Relaxed surfaces of AgFeSe2 (I-42d)

Miller indices refer to the conventional cell with roughly a = 5.9 Å, c = 10.9 Å. A slab's termination, or an adsorbate's site, needn't be the most stable one. Unless it was free, the lattice is the bulk crystal's, which may come from another functional.

A (102) slab (8 Ag, 8 Fe and 16 Se atoms), relaxed in r2SCAN with the first 16 atoms held:
32
Lattice="5.9218 0 0 0 16.1342 0 0 0 20.7475" pbc="T T F"
Se 1.48 8.081 9.211
Ag 2.961 1.86 9.368
Se 1.248 3.877 9.368
Ag 2.961 5.894 9.368
Fe 2.961 9.927 9.368
Se 1.713 11.944 9.368
Fe 2.961 13.961 9.368
Se 1.48 15.807 9.526
Se 4.441 13.974 11.221
Se 4.674 1.703 11.379
Fe 0 3.72 11.379
Ag 0 7.754 11.379
Se 4.209 9.77 11.379
Ag 0 11.787 11.379
Fe 0 15.821 11.379
Se 4.441 5.566 11.537
Se 4.319 2.353 7.113
Se 4.623 6.115 7.314
Se 3.984 14.158 7.281
Se 4.365 9.88 7.505
Ag 5.213 0.136 8.1
Ag 5.319 12.244 8.258
Fe 4.996 4.067 8.429
Fe 5.093 7.993 8.618
Fe 2.132 5.656 12.13
Fe 2.035 9.582 12.318
Ag 2.356 1.405 12.486
Ag 2.251 13.513 12.646
Se 1.405 3.769 13.242
Se 1.662 7.534 13.433
Se 1.023 15.625 13.467
Se 1.358 11.296 13.634
